Relaxed point defects in HfTa5C6 (C2/m)

Each is one defect in a periodic cell, named by the atoms that it adds and removes. Nearby atoms may have rearranged, and its site needn't be the most stable one. Unless it was free, the lattice is the bulk crystal's, which may come from another functional.

Lu in place of one Hf atom (C36Hf5LuTa30), relaxed in r2SCAN:
72
Lattice="3.6699 0 -10.3605 10.0776 -4.76 -5.1735 -20.1552 0 10.347" pbc="T T T"
C 1.846 -3.16 -9.045
C 7.338 -3.159 -9.042
C 4.605 -1.629 -9.024
C 1.792 0 -9.04
Ta 0.008 -3.178 -7.773
Ta 5.507 -3.189 -7.76
Ta 2.753 -1.58 -7.77
Ta -0.006 0 -7.763
C -1.835 -3.156 -6.502
C 3.661 -3.158 -6.491
C 0.911 -1.603 -6.495
C -1.816 0 -6.477
Ta -3.661 -3.176 -5.186
Ta 1.835 -3.17 -5.18
Ta 7.331 -3.176 -5.175
Ta -0.915 -1.593 -5.181
Ta 4.585 -1.593 -5.179
Hf -3.661 0 -5.185
Hf 1.835 0 -5.18
C 0.009 -3.158 -3.869
C 5.505 -3.156 -3.859
C -5.472 -3.131 -3.851
C -8.231 -1.6 -3.872
C -2.74 -1.601 -3.869
C 2.758 -1.603 -3.865
C -5.509 0 -3.886
C -0.017 0 -3.886
Ta -7.324 -3.18 -2.596
Ta -1.837 -3.189 -2.601
Ta 3.661 -3.178 -2.588
Ta -10.069 -1.582 -2.599
Ta -4.571 -1.571 -2.586
Ta 0.917 -1.58 -2.591
Ta -7.322 0 -2.59
Ta -1.827 0 -2.592
C -9.166 -3.157 -1.322
C -3.668 -3.159 -1.318
C 1.823 -3.16 -1.315
C -11.912 -1.604 -1.328
C -6.416 -1.602 -1.318
C -0.936 -1.629 -1.336
C -9.138 0 -1.306
C -3.641 0 -1.292
Ta -10.992 -3.167 -0.008
Ta -5.493 -3.167 -0.006
Ta 0 -3.173 0
Ta -13.739 -1.584 -0.012
Ta -8.243 -1.59 -0.007
Ta -2.746 -1.584 -0.001
Hf -10.99 0 -0.015
Hf -5.495 0 0.002
Lu 0 0 0
C -7.319 -3.157 1.308
C -10.069 -1.602 1.304
C -4.573 -1.604 1.314
C -12.845 0 1.279
C -7.347 0 1.293
Ta -9.161 -3.18 2.582
Ta -11.915 -1.571 2.572
Ta -6.416 -1.582 2.586
Ta -14.659 0 2.579
Ta -9.164 0 2.576
C -11.013 -3.131 3.837
C -13.746 -1.601 3.855
C -8.254 -1.6 3.858
C -16.469 0 3.872
C -10.976 0 3.873
Ta -10.078 -1.587 5.174
Hf -12.825 0 5.171
C -14.669 0 6.464
Ta -16.479 0 7.75
C -18.278 0 9.026

Lu in place of one Ta atom (C36Hf6LuTa29), relaxed in r2SCAN:
72
Lattice="3.6699 0 -10.3605 10.0776 -4.76 -5.1735 -20.1552 0 10.347" pbc="T T T"
Ta 10.088 -4.758 -12.945
C 8.269 -4.759 -11.661
Ta 9.159 -3.176 -10.354
Ta 6.416 -1.586 -10.36
C 1.82 -0.006 -9.058
C 4.587 -4.71 -9.019
C 1.846 -3.151 -9.042
C 7.336 -3.156 -9.044
C 4.595 -1.601 -9.039
Ta 2.749 -4.757 -7.758
Ta 0.007 -3.181 -7.773
Ta 5.509 -3.166 -7.755
Ta 2.759 -1.58 -7.761
C -1.834 -3.158 -6.505
C 3.663 -3.155 -6.488
C 0.914 -1.603 -6.496
Hf -0.915 -4.757 -5.184
Hf 4.585 -4.757 -5.177
Ta -3.655 -3.171 -5.181
Ta 1.835 -3.172 -5.18
Ta 7.325 -3.171 -5.18
Ta -0.913 -1.588 -5.19
Hf -3.661 0 -5.191
C 0.007 -3.155 -3.873
C 5.504 -3.158 -3.856
C -2.747 -1.602 -3.887
C 2.756 -1.603 -3.864
C -0.018 -0.001 -3.888
C -5.457 -3.203 -3.829
C -8.283 -1.608 -3.826
Ta 0.921 -4.757 -2.603
Ta -7.322 -3.185 -2.59
Ta -1.839 -3.166 -2.606
Ta 3.663 -3.181 -2.587
Ta -10.091 -1.583 -2.581
Ta -4.576 -1.573 -2.589
Ta 0.91 -1.58 -2.6
Ta -1.841 -0.02 -2.611
C -0.917 -4.71 -1.341
C -9.169 -3.158 -1.319
C -3.666 -3.156 -1.317
C 1.824 -3.151 -1.319
C -11.929 -1.602 -1.317
C -6.417 -1.603 -1.313
C -0.925 -1.601 -1.321
C -9.143 0 -1.304
C -3.642 -0.001 -1.301
Hf -8.243 -4.758 -0.007
Ta -5.489 -3.176 -0.007
Ta 0 -3.165 0
Ta -8.243 -1.591 -0.007
Ta -2.746 -1.586 -0.001
Hf 0 -0.007 0
C -4.599 -4.759 1.301
C -7.316 -3.158 1.305
C -10.069 -1.603 1.299
C -4.557 -1.602 1.304
C -12.843 -0.001 1.288
C -7.342 0 1.291
Ta -6.418 -4.758 2.584
Ta -9.163 -3.185 2.576
Ta -11.91 -1.573 2.576
Ta -6.395 -1.583 2.567
Ta -14.645 -0.02 2.598
C -11.028 -3.203 3.816
C -8.202 -1.608 3.813
C -13.738 -1.602 3.873
C -16.467 -0.001 3.874
Ta -15.572 -1.588 5.177
Lu -10.078 -1.587 5.174
Hf -12.824 0 5.177
C -18.306 -0.006 9.045

Lu in place of one C atom (C35Hf6LuTa30), relaxed in r2SCAN:
72
Lattice="3.6699 0 -10.3605 10.0776 -4.76 -5.1735 -20.1552 0 10.347" pbc="T T T"
C 8.284 -4.739 -11.657
Hf 6.426 -4.739 -10.369
Ta 3.688 -3.179 -10.359
Ta 9.146 -3.163 -10.352
C 1.776 -0.126 -9.182
C 4.581 -4.753 -9.074
C 10.072 -4.737 -9.065
C 1.869 -3.157 -9.056
C 7.327 -3.141 -9.052
C 4.607 -1.597 -9.063
Ta 8.245 -4.748 -7.783
Ta 2.753 -4.617 -7.823
Ta 5.491 -3.18 -7.781
Ta 2.78 -1.599 -7.766
Ta -0.011 -0.023 -7.783
Ta 0.068 -3.166 -7.695
C -1.832 -3.13 -6.5
C 3.672 -3.133 -6.485
C 0.925 -1.575 -6.479
C 0.935 -4.74 -6.44
Ta 7.299 -3.175 -5.276
Hf -0.964 -4.698 -5.176
Hf 4.614 -4.7 -5.151
Ta -3.675 -3.155 -5.196
Ta 1.851 -3.125 -5.169
Ta -0.909 -1.555 -5.165
Ta 4.57 -1.612 -5.163
C -2.784 -4.744 -3.883
C -5.469 -3.174 -3.935
C 5.512 -3.166 -3.87
C 0.005 -3.119 -3.854
C -8.215 -1.615 -3.9
C -2.726 -1.59 -3.891
C 2.766 -1.573 -3.858
C 2.731 -4.696 -3.834
Ta -7.426 -3.414 -3.022
Ta -4.483 -1.538 -2.681
Ta -4.605 -4.748 -2.596
Ta -1.861 -3.166 -2.591
Ta 3.667 -3.173 -2.592
Ta -10.031 -1.587 -2.575
Ta 0.937 -1.559 -2.628
Ta 0.895 -4.692 -2.52
C -6.376 -4.655 -1.315
C -0.897 -4.744 -1.301
C -3.647 -3.182 -1.319
C -9.092 -3.118 -1.32
C 1.831 -3.13 -1.307
C -11.907 -1.589 -1.313
C -0.918 -1.615 -1.347
C -3.644 -0.009 -1.327
Lu -6.823 -2.218 -1.113
Hf 0.036 -0.038 -0.093
Hf -8.224 -4.734 -0.013
Ta -13.737 -1.572 -0.014
Ta -2.731 -1.613 -0.005
Ta -5.161 -3.356 0.248
Ta -8.551 -1.365 0.298
C -7.272 -3.085 1.249
C -4.543 -1.596 1.338
C -10.206 -1.566 1.396
Ta -9.181 -3.177 2.587
Ta -11.914 -1.576 2.567
Ta -6.405 -1.573 2.584
C -8.206 -4.749 3.848
C -11.01 -3.161 3.833
C -13.766 -1.597 3.844
C -8.242 -1.582 3.851
Ta -10.061 -1.587 5.165
Hf -12.76 -0.048 5.163
C -14.58 -0.099 6.564
Ta -16.481 -0.01 7.774
